Crystal record: Ti2AlPAs2 (P-6m2)

Ti2AlPAs2 was built from Sc2GaPAs2 (P-6m2; itself a randomly generated crystal) by replacing Ga by Al, then replacing Sc by Ti.

How was it computed?
The geometry is from PBE+D3(BJ) (VASP, 450 eV cutoff) under symmetry constraints. Single-point runs followed with r2SCAN+rVV10 (VASP).

Computing times, on virtual CPUs of a shared server
Method | k-points | One run
PBE+D3(BJ) (VASP) | 10×10×4 | 77 s on 1 CPU
r2SCAN+rVV10 (VASP) | 10×10×4 | 4.5 min on 1 CPU
One run is the wall time to compute the 6-atom cell from scratch, at fixed geometry with those k-points, plus any analysis of its bands, orbitals and charges, which differs between methods.

A machine-learned potential finds that this structure, once disturbed, distorts and gains at least 55 meV per atom. The density of states is a broadened average over interpolated bands, and can be 20% or more from the value at the Fermi level itself. The formation energy's elemental references include orthorhombic P.

What does the calculation predict?
Property | Method and value
Formation energy (eV/atom) | PBE+D3(BJ) gives −0.208
Volume per atom (Å³) | PBE+D3(BJ) gives 20.90
Density of states at E_F (states/eV per atom) | PBE+D3(BJ) gives 0.87, r2SCAN+rVV10 gives 0.79

It has no band gap in PBE+D3(BJ), and the states at the Fermi level are mainly Ti d.

Where are the atoms?
Hexagonal, P-6m2 (No. 187), with a = 3.901 Å, c = 9.514 Å
P 1b (0, 0, 1/2)
Ti 2g (0, 0, 0.252)
Al 1f (2/3, 1/3, 1/2)
As 2i (2/3, 1/3, 0.135)